Relaxed surfaces of NiCu (P4/mmm)

Miller indices refer to the conventional cell with roughly a = 2.5 Å, c = 3.6 Å. A slab's termination, or an adsorbate's site, needn't be the most stable one. Unless it was free, the lattice is the bulk crystal's, which may come from another functional.

A (101) slab (5 Cu and 5 Ni atoms, net moment 2.4 μB), relaxed in r2SCAN:
10
Lattice="2.4842 0 0 0 4.3169 0 0 0 22.2667" pbc="T T F"
Cu 1.242 2.11 7.057
Ni 0 4.253 7.106
Cu 1.242 0.742 9.112
Ni 0 2.896 9.084
Ni 0 1.458 11.133
Cu 1.242 3.616 11.133
Ni 0 0.019 13.183
Cu 1.242 2.174 13.155
Cu 1.242 0.806 15.21
Ni 0 2.979 15.161

A (101) slab with OH added as an adsorbate (20 Cu, 1 H, 20 Ni and 1 O atoms, net moment 9.9 μB), relaxed in r2SCAN with the first 24 atoms held:
42
Lattice="4.9684 4.3169 0 -4.9684 4.3169 0 0 0 22.2667" pbc="T T F"
Cu -1.242 2.11 5.807
Cu 1.242 2.11 5.807
Cu -1.242 6.427 5.807
Cu 1.242 6.427 5.807
Ni -2.484 4.253 5.856
Ni 0 4.253 5.856
Ni 2.484 4.253 5.856
Ni 0 8.57 5.856
Ni -2.484 2.896 7.834
Ni 0 2.896 7.834
Ni 2.484 2.896 7.834
Ni 0 7.213 7.834
Cu -3.726 5.059 7.862
Cu -1.242 5.059 7.862
Cu 1.242 5.059 7.862
Cu 3.726 5.059 7.862
Ni 0 1.458 9.883
Cu -3.726 3.616 9.883
Cu -1.242 3.616 9.883
Cu 1.242 3.616 9.883
Cu 3.726 3.616 9.883
Ni -2.484 5.775 9.883
Ni 0 5.775 9.883
Ni 2.484 5.775 9.883
Ni 0.009 0.03 11.937
Cu -1.235 2.186 11.905
Cu 1.242 2.184 11.934
Ni -2.493 4.347 11.937
Ni -0.001 4.335 11.924
Ni 2.485 4.335 11.924
Cu -1.249 6.503 11.905
Cu 1.242 6.494 11.88
Ni -2.495 2.953 13.889
Cu -1.227 5.11 13.934
Cu 1.242 5.142 13.917
Cu 3.711 5.11 13.934
Ni 0.011 7.27 13.889
Ni -0.059 2.981 13.983
Ni 2.543 2.981 13.983
Cu -3.726 5.05 14.021
O 1.242 2.397 15.293
H 1.242 2.672 16.216

A (101) slab with OH added as an adsorbate (20 Cu, 1 H, 20 Ni and 1 O atoms, net moment 10.3 μB), relaxed in r2SCAN with the first 24 atoms held:
42
Lattice="4.9684 4.3169 0 -4.9684 4.3169 0 0 0 22.2667" pbc="T T F"
Cu -1.242 2.11 5.807
Cu 1.242 2.11 5.807
Cu -1.242 6.427 5.807
Cu 1.242 6.427 5.807
Ni -2.484 4.253 5.856
Ni 0 4.253 5.856
Ni 2.484 4.253 5.856
Ni 0 8.57 5.856
Ni -2.484 2.896 7.834
Ni 0 2.896 7.834
Ni 2.484 2.896 7.834
Ni 0 7.213 7.834
Cu -3.726 5.059 7.862
Cu -1.242 5.059 7.862
Cu 1.242 5.059 7.862
Cu 3.726 5.059 7.862
Ni 0 1.458 9.883
Cu -3.726 3.616 9.883
Cu -1.242 3.616 9.883
Cu 1.242 3.616 9.883
Cu 3.726 3.616 9.883
Ni -2.484 5.775 9.883
Ni 0 5.775 9.883
Ni 2.484 5.775 9.883
Ni -0.003 0.034 11.907
Cu -1.234 2.197 11.908
Cu 1.242 2.197 11.929
Ni 0.008 4.345 11.939
Ni 2.476 4.345 11.939
Ni -2.482 4.351 11.907
Cu -1.25 6.513 11.908
Cu 1.242 6.489 11.904
Ni -2.486 2.997 13.881
Cu -3.727 5.094 13.938
Cu -1.262 5.133 13.924
Cu 3.745 5.133 13.924
Ni 0.001 7.314 13.881
Ni -0.073 2.952 13.99
Ni 2.556 2.952 13.991
Cu 1.242 5.216 14.003
O 1.241 3.592 15.252
H 1.241 3.448 16.202

A (101) slab with OH added as an adsorbate (20 Cu, 1 H, 20 Ni and 1 O atoms, net moment 9.8 μB), relaxed in r2SCAN with the first 24 atoms held:
42
Lattice="4.9684 4.3169 0 -4.9684 4.3169 0 0 0 22.2667" pbc="T T F"
Cu -1.242 2.11 5.807
Cu 1.242 2.11 5.807
Cu -1.242 6.427 5.807
Cu 1.242 6.427 5.807
Ni -2.484 4.253 5.856
Ni 0 4.253 5.856
Ni 2.484 4.253 5.856
Ni 0 8.57 5.856
Ni -2.484 2.896 7.834
Ni 0 2.896 7.834
Ni 2.484 2.896 7.834
Ni 0 7.213 7.834
Cu -3.726 5.059 7.862
Cu -1.242 5.059 7.862
Cu 1.242 5.059 7.862
Cu 3.726 5.059 7.862
Ni 0 1.458 9.883
Cu -3.726 3.616 9.883
Cu -1.242 3.616 9.883
Cu 1.242 3.616 9.883
Cu 3.726 3.616 9.883
Ni -2.484 5.775 9.883
Ni 0 5.775 9.883
Ni 2.484 5.775 9.883
Ni 0.002 0.02 11.928
Cu -1.251 2.192 11.914
Cu 1.242 2.185 11.881
Ni -2.486 4.337 11.928
Ni -0.002 4.35 11.921
Ni 2.486 4.35 11.921
Cu -1.233 6.509 11.914
Cu 1.242 6.507 11.933
Ni 0.002 2.963 13.89
Ni 2.482 2.963 13.89
Cu -1.247 5.111 13.939
Cu 3.731 5.111 13.939
Cu -3.726 5.16 13.908
Ni -2.437 2.966 14.006
Cu 1.242 5.058 13.957
Ni -0.047 7.283 14.006
O 1.242 7.07 15.404
H -3.726 3.404 16.115

A (101) slab with O2H added as an adsorbate (20 Cu, 1 H, 20 Ni and 2 O atoms, net moment 9.1 μB), relaxed in r2SCAN with the first 24 atoms held:
43
Lattice="4.9684 4.3169 0 -4.9684 4.3169 0 0 0 22.2667" pbc="T T F"
Cu -1.242 2.11 5.807
Cu 1.242 2.11 5.807
Cu -1.242 6.427 5.807
Cu 1.242 6.427 5.807
Ni -2.484 4.253 5.856
Ni 0 4.253 5.856
Ni 2.484 4.253 5.856
Ni 0 8.57 5.856
Ni -2.484 2.896 7.834
Ni 0 2.896 7.834
Ni 2.484 2.896 7.834
Ni 0 7.213 7.834
Cu -3.726 5.059 7.862
Cu -1.242 5.059 7.862
Cu 1.242 5.059 7.862
Cu 3.726 5.059 7.862
Ni 0 1.458 9.883
Cu -3.726 3.616 9.883
Cu -1.242 3.616 9.883
Cu 1.242 3.616 9.883
Cu 3.726 3.616 9.883
Ni -2.484 5.775 9.883
Ni 0 5.775 9.883
Ni 2.484 5.775 9.883
Ni 0.01 0.022 11.926
Cu -1.243 2.202 11.91
Cu 1.242 2.187 11.897
Ni -2.494 4.339 11.926
Ni 0.008 4.343 11.922
Ni 2.476 4.343 11.922
Cu -1.241 6.519 11.91
Cu 1.242 6.501 11.91
Cu -1.238 5.09 13.896
Cu 3.723 5.09 13.896
Ni -2.444 2.971 13.961
Ni -0.053 2.957 13.987
Ni 2.537 2.957 13.987
Cu -3.726 5.115 13.99
Cu 1.242 5.077 13.96
Ni -0.041 7.287 13.961
O 1.242 2.389 15.084
O 1.242 6.691 15.273
H 1.242 6.927 16.206

A (101) slab with O added as an adsorbate (20 Cu, 20 Ni and 1 O atoms, net moment 9.5 μB), relaxed in r2SCAN with the first 24 atoms held:
41
Lattice="4.9684 4.3169 0 -4.9684 4.3169 0 0 0 22.2667" pbc="T T F"
Cu -1.242 2.11 5.807
Cu 1.242 2.11 5.807
Cu -1.242 6.427 5.807
Cu 1.242 6.427 5.807
Ni -2.484 4.253 5.856
Ni 0 4.253 5.856
Ni 2.484 4.253 5.856
Ni 0 8.57 5.856
Ni -2.484 2.896 7.834
Ni 0 2.896 7.834
Ni 2.484 2.896 7.834
Ni 0 7.213 7.834
Cu -3.726 5.059 7.862
Cu -1.242 5.059 7.862
Cu 1.242 5.059 7.862
Cu 3.726 5.059 7.862
Ni 0 1.458 9.883
Cu -3.726 3.616 9.883
Cu -1.242 3.616 9.883
Cu 1.242 3.616 9.883
Cu 3.726 3.616 9.883
Ni -2.484 5.775 9.883
Ni 0 5.775 9.883
Ni 2.484 5.775 9.883
Ni -0.002 0.031 11.913
Cu -1.236 2.194 11.905
Cu 1.242 2.194 11.923
Ni -2.483 4.348 11.913
Ni 0.003 4.346 11.928
Ni 2.481 4.346 11.928
Cu -1.249 6.51 11.905
Cu 1.242 6.488 11.906
Ni -2.484 2.999 13.869
Cu -3.726 5.099 13.947
Cu -1.264 5.147 13.924
Cu 3.749 5.147 13.924
Ni 0 7.316 13.869
Ni -0.047 2.971 13.991
Ni 2.531 2.971 13.991
Cu 1.242 5.203 14.034
O 1.242 3.608 15.059

A (101) slab with O added as an adsorbate (20 Cu, 20 Ni and 1 O atoms, net moment 9.6 μB), relaxed in r2SCAN with the first 24 atoms held:
41
Lattice="4.9684 4.3169 0 -4.9684 4.3169 0 0 0 22.2667" pbc="T T F"
Cu -1.242 2.11 5.807
Cu 1.242 2.11 5.807
Cu -1.242 6.427 5.807
Cu 1.242 6.427 5.807
Ni -2.484 4.253 5.856
Ni 0 4.253 5.856
Ni 2.484 4.253 5.856
Ni 0 8.57 5.856
Ni -2.484 2.896 7.834
Ni 0 2.896 7.834
Ni 2.484 2.896 7.834
Ni 0 7.213 7.834
Cu -3.726 5.059 7.862
Cu -1.242 5.059 7.862
Cu 1.242 5.059 7.862
Cu 3.726 5.059 7.862
Ni 0 1.458 9.883
Cu -3.726 3.616 9.883
Cu -1.242 3.616 9.883
Cu 1.242 3.616 9.883
Cu 3.726 3.616 9.883
Ni -2.484 5.775 9.883
Ni 0 5.775 9.883
Ni 2.484 5.775 9.883
Ni 0.011 0.028 11.935
Cu -1.235 2.188 11.905
Cu 1.242 2.184 11.917
Ni -2.495 4.344 11.935
Ni 0.002 4.335 11.924
Ni 2.482 4.335 11.924
Cu -1.249 6.505 11.905
Cu 1.242 6.489 11.882
Ni -2.498 2.965 13.877
Cu -1.225 5.104 13.926
Cu 1.242 5.149 13.929
Cu 3.709 5.104 13.926
Ni 0.013 7.281 13.877
Ni -0.054 2.981 13.995
Ni 2.538 2.981 13.995
Cu -3.726 5.073 14.068
O 1.242 2.385 15.072

A (101) slab (4 Cu and 4 Ni atoms), relaxed in RPBE:
8
Lattice="2.5332 0 0 0 4.4399 0 0 0 20.3812" pbc="T T F"
Cu 1.267 2.184 7.048
Ni 0 4.387 7.124
Ni 0 2.987 9.146
Cu 1.267 0.778 9.157
Ni 0 1.557 11.236
Cu 1.267 3.766 11.224
Ni 0 0.157 13.257
Cu 1.267 2.36 13.333

A (101) slab with N added as an adsorbate (8 Cu, 1 N and 8 Ni atoms), relaxed in RPBE with the first 8 atoms held:
17
Lattice="-5.0663 0 0 -2.5332 -4.4399 0 0 0 20.3812" pbc="T T F"
Cu -6.333 -2.256 5.798
Cu -3.8 -2.256 5.798
Ni -5.066 -0.053 5.874
Ni -2.533 -0.053 5.874
Cu -6.333 -3.662 7.907
Cu -3.8 -3.662 7.907
Ni -5.066 -1.453 7.896
Ni -2.533 -1.453 7.896
Ni -5.065 -2.877 9.977
Ni -2.535 -2.877 9.977
Cu -3.8 -0.661 9.957
Cu -1.267 -0.678 9.991
Cu -3.8 -2.067 12.039
Ni -5.049 -4.28 12.061
Ni -2.55 -4.28 12.061
Cu -1.267 -2.049 12.176
N -6.333 -3.732 13.101

A (101) slab with S added as an adsorbate (20 Cu, 20 Ni and 1 S atoms, net moment 8.8 μB), relaxed in r2SCAN with the first 24 atoms held:
41
Lattice="4.9684 4.3169 0 -4.9684 4.3169 0 0 0 22.2667" pbc="T T F"
Cu -1.242 2.11 5.807
Cu 1.242 2.11 5.807
Cu -1.242 6.427 5.807
Cu 1.242 6.427 5.807
Ni -2.484 4.253 5.856
Ni 0 4.253 5.856
Ni 2.484 4.253 5.856
Ni 0 8.57 5.856
Ni -2.484 2.896 7.834
Ni 0 2.896 7.834
Ni 2.484 2.896 7.834
Ni 0 7.213 7.834
Cu -3.726 5.059 7.862
Cu -1.242 5.059 7.862
Cu 1.242 5.059 7.862
Cu 3.726 5.059 7.862
Ni 0 1.458 9.883
Cu -3.726 3.616 9.883
Cu -1.242 3.616 9.883
Cu 1.242 3.616 9.883
Cu 3.726 3.616 9.883
Ni -2.484 5.775 9.883
Ni 0 5.775 9.883
Ni 2.484 5.775 9.883
Ni 0.007 0.027 11.92
Cu -1.24 2.188 11.902
Cu 1.242 2.173 11.9
Ni -2.491 4.344 11.92
Ni 0.001 4.352 11.927
Ni 2.483 4.352 11.927
Cu -1.245 6.505 11.902
Cu 1.242 6.512 11.922
Ni 0.02 2.997 13.878
Ni 2.464 2.997 13.878
Cu -1.241 5.127 13.94
Cu 3.725 5.127 13.94
Ni -2.407 2.948 13.958
Cu 1.242 5.126 13.987
Cu -3.726 5.162 13.997
Ni -0.077 7.265 13.958
S -3.726 3.507 15.487

A (101) slab with S added as an adsorbate (20 Cu, 20 Ni and 1 S atoms, net moment 9.1 μB), relaxed in r2SCAN with the first 24 atoms held:
41
Lattice="4.9684 4.3169 0 -4.9684 4.3169 0 0 0 22.2667" pbc="T T F"
Cu -1.242 2.11 5.807
Cu 1.242 2.11 5.807
Cu -1.242 6.427 5.807
Cu 1.242 6.427 5.807
Ni -2.484 4.253 5.856
Ni 0 4.253 5.856
Ni 2.484 4.253 5.856
Ni 0 8.57 5.856
Ni -2.484 2.896 7.834
Ni 0 2.896 7.834
Ni 2.484 2.896 7.834
Ni 0 7.213 7.834
Cu -3.726 5.059 7.862
Cu -1.242 5.059 7.862
Cu 1.242 5.059 7.862
Cu 3.726 5.059 7.862
Ni 0 1.458 9.883
Cu -3.726 3.616 9.883
Cu -1.242 3.616 9.883
Cu 1.242 3.616 9.883
Cu 3.726 3.616 9.883
Ni -2.484 5.775 9.883
Ni 0 5.775 9.883
Ni 2.484 5.775 9.883
Ni 0.012 0.023 11.94
Cu -1.239 2.186 11.9
Cu 1.242 2.188 11.923
Ni -2.496 4.34 11.94
Ni -0.004 4.34 11.92
Ni 2.488 4.34 11.92
Cu -1.245 6.503 11.9
Cu 1.242 6.477 11.891
Ni -2.51 2.949 13.884
Cu -1.238 5.104 13.94
Cu 3.722 5.104 13.94
Ni 0.025 7.266 13.884
Ni -0.08 2.971 13.957
Ni 2.565 2.971 13.957
Cu 1.242 5.102 13.964
Cu -3.726 5.093 14.052
S 1.242 2.498 15.515

A (101) slab with H added as an adsorbate (20 Cu, 1 H and 20 Ni atoms, net moment 9.4 μB), relaxed in r2SCAN with the first 24 atoms held:
41
Lattice="4.9684 4.3169 0 -4.9684 4.3169 0 0 0 22.2667" pbc="T T F"
Cu -1.242 2.11 5.807
Cu 1.242 2.11 5.807
Cu -1.242 6.427 5.807
Cu 1.242 6.427 5.807
Ni -2.484 4.253 5.856
Ni 0 4.253 5.856
Ni 2.484 4.253 5.856
Ni 0 8.57 5.856
Ni -2.484 2.896 7.834
Ni 0 2.896 7.834
Ni 2.484 2.896 7.834
Ni 0 7.213 7.834
Cu -3.726 5.059 7.862
Cu -1.242 5.059 7.862
Cu 1.242 5.059 7.862
Cu 3.726 5.059 7.862
Ni 0 1.458 9.883
Cu -3.726 3.616 9.883
Cu -1.242 3.616 9.883
Cu 1.242 3.616 9.883
Cu 3.726 3.616 9.883
Ni -2.484 5.775 9.883
Ni 0 5.775 9.883
Ni 2.484 5.775 9.883
Ni 0.002 0.02 11.94
Cu -1.237 2.179 11.906
Cu 1.242 2.179 11.904
Ni -2.486 4.337 11.94
Ni -0.003 4.337 11.923
Ni 2.487 4.337 11.923
Cu -1.247 6.496 11.906
Cu 1.242 6.484 11.9
Ni -0.01 2.946 13.936
Ni 2.495 2.946 13.936
Ni -2.486 2.967 13.895
Cu -1.226 5.099 13.948
Cu 3.711 5.099 13.948
Ni 0.002 7.284 13.895
Cu -3.726 5.116 14.003
Cu 1.242 5.112 13.958
H 1.242 2.377 14.852

A (101) slab with H added as an adsorbate (20 Cu, 1 H and 20 Ni atoms, net moment 9.6 μB), relaxed in r2SCAN with the first 24 atoms held:
41
Lattice="4.9684 4.3169 0 -4.9684 4.3169 0 0 0 22.2667" pbc="T T F"
Cu -1.242 2.11 5.807
Cu 1.242 2.11 5.807
Cu -1.242 6.427 5.807
Cu 1.242 6.427 5.807
Ni -2.484 4.253 5.856
Ni 0 4.253 5.856
Ni 2.484 4.253 5.856
Ni 0 8.57 5.856
Ni -2.484 2.896 7.834
Ni 0 2.896 7.834
Ni 2.484 2.896 7.834
Ni 0 7.213 7.834
Cu -3.726 5.059 7.862
Cu -1.242 5.059 7.862
Cu 1.242 5.059 7.862
Cu 3.726 5.059 7.862
Ni 0 1.458 9.883
Cu -3.726 3.616 9.883
Cu -1.242 3.616 9.883
Cu 1.242 3.616 9.883
Cu 3.726 3.616 9.883
Ni -2.484 5.775 9.883
Ni 0 5.775 9.883
Ni 2.484 5.775 9.883
Ni -0.001 0.023 11.93
Cu -1.238 2.184 11.908
Cu 1.242 2.182 11.911
Ni -2.484 4.34 11.93
Ni -0.002 4.343 11.92
Ni 2.486 4.343 11.92
Cu -1.246 6.501 11.908
Cu 1.242 6.484 11.91
Ni -2.484 2.982 13.896
Ni -0.017 2.978 13.934
Ni 2.5 2.978 13.934
Cu -1.251 5.13 13.946
Cu 3.735 5.13 13.946
Ni -0.001 7.299 13.896
Cu -3.727 5.122 13.963
Cu 1.242 5.134 13.987
H 1.241 3.541 14.822

A (101) slab with H added as an adsorbate (20 Cu, 1 H and 20 Ni atoms, net moment 9.7 μB), relaxed in r2SCAN with the first 24 atoms held:
41
Lattice="4.9684 4.3169 0 -4.9684 4.3169 0 0 0 22.2667" pbc="T T F"
Cu -1.242 2.11 5.807
Cu 1.242 2.11 5.807
Cu -1.242 6.427 5.807
Cu 1.242 6.427 5.807
Ni -2.484 4.253 5.856
Ni 0 4.253 5.856
Ni 2.484 4.253 5.856
Ni 0 8.57 5.856
Ni -2.484 2.896 7.834
Ni 0 2.896 7.834
Ni 2.484 2.896 7.834
Ni 0 7.213 7.834
Cu -3.726 5.059 7.862
Cu -1.242 5.059 7.862
Cu 1.242 5.059 7.862
Cu 3.726 5.059 7.862
Ni 0 1.458 9.883
Cu -3.726 3.616 9.883
Cu -1.242 3.616 9.883
Cu 1.242 3.616 9.883
Cu 3.726 3.616 9.883
Ni -2.484 5.775 9.883
Ni 0 5.775 9.883
Ni 2.484 5.775 9.883
Ni 0 0.01 11.928
Cu -1.239 2.173 11.903
Cu 1.239 2.173 11.903
Ni -2.497 4.334 11.949
Ni 0 4.333 11.926
Ni 2.497 4.334 11.949
Cu -1.244 6.48 11.897
Cu 1.244 6.48 11.897
Ni 0 2.944 13.932
Ni -2.505 2.965 13.903
Ni 2.505 2.965 13.903
Ni 0 7.255 13.894
Cu -3.725 5.11 14.002
Cu -1.239 5.094 13.951
Cu 1.239 5.094 13.951
Cu 3.725 5.11 14.002
H 0 1.657 14.921

A (101) slab with CO added as an adsorbate (1 C, 20 Cu, 20 Ni and 1 O atoms, net moment 8.7 μB), relaxed in r2SCAN with the first 24 atoms held:
42
Lattice="4.9684 4.3169 0 -4.9684 4.3169 0 0 0 22.2667" pbc="T T F"
Cu -1.242 2.11 5.807
Cu 1.242 2.11 5.807
Cu -1.242 6.427 5.807
Cu 1.242 6.427 5.807
Ni -2.484 4.253 5.856
Ni 0 4.253 5.856
Ni 2.484 4.253 5.856
Ni 0 8.57 5.856
Ni -2.484 2.896 7.834
Ni 0 2.896 7.834
Ni 2.484 2.896 7.834
Ni 0 7.213 7.834
Cu -3.726 5.059 7.862
Cu -1.242 5.059 7.862
Cu 1.242 5.059 7.862
Cu 3.726 5.059 7.862
Ni 0 1.458 9.883
Cu -3.726 3.616 9.883
Cu -1.242 3.616 9.883
Cu 1.242 3.616 9.883
Cu 3.726 3.616 9.883
Ni -2.484 5.775 9.883
Ni 0 5.775 9.883
Ni 2.484 5.775 9.883
Ni -0.001 0.02 11.937
Cu -1.233 2.179 11.913
Cu 1.242 2.178 11.903
Ni -2.483 4.337 11.937
Ni 0.002 4.339 11.919
Ni 2.482 4.339 11.919
Cu -1.251 6.496 11.913
Cu 1.242 6.484 11.898
Ni -2.485 2.952 13.894
Cu -1.229 5.085 13.946
Cu 3.713 5.085 13.946
Ni 0.001 7.269 13.894
Ni 0.002 2.926 13.981
Ni 2.482 2.926 13.981
Cu -3.726 5.086 13.99
Cu 1.242 5.11 13.955
C 1.242 2.713 15.35
O 1.242 2.669 16.521

A (101) slab with CO added as an adsorbate (1 C, 20 Cu, 20 Ni and 1 O atoms, net moment 9.1 μB), relaxed in r2SCAN with the first 24 atoms held:
42
Lattice="4.9684 4.3169 0 -4.9684 4.3169 0 0 0 22.2667" pbc="T T F"
Cu -1.242 2.11 5.807
Cu 1.242 2.11 5.807
Cu -1.242 6.427 5.807
Cu 1.242 6.427 5.807
Ni -2.484 4.253 5.856
Ni 0 4.253 5.856
Ni 2.484 4.253 5.856
Ni 0 8.57 5.856
Ni -2.484 2.896 7.834
Ni 0 2.896 7.834
Ni 2.484 2.896 7.834
Ni 0 7.213 7.834
Cu -3.726 5.059 7.862
Cu -1.242 5.059 7.862
Cu 1.242 5.059 7.862
Cu 3.726 5.059 7.862
Ni 0 1.458 9.883
Cu -3.726 3.616 9.883
Cu -1.242 3.616 9.883
Cu 1.242 3.616 9.883
Cu 3.726 3.616 9.883
Ni -2.484 5.775 9.883
Ni 0 5.775 9.883
Ni 2.484 5.775 9.883
Ni 0 0.02 11.929
Cu -1.235 2.178 11.908
Cu 1.232 2.178 11.911
Ni -2.486 4.331 11.937
Ni 0 4.319 11.936
Ni 2.486 4.331 11.937
Cu -1.242 6.48 11.896
Cu 1.241 6.48 11.897
Ni -2.517 2.965 13.901
Ni 2.511 2.966 13.899
Cu 1.24 5.104 13.949
Ni 0 7.271 13.893
Ni -0.006 2.943 14.009
Cu -3.719 5.105 13.964
Cu -1.244 5.107 13.951
Cu 3.718 5.105 13.966
C -0.097 2.566 15.692
O -0.156 2.397 16.827
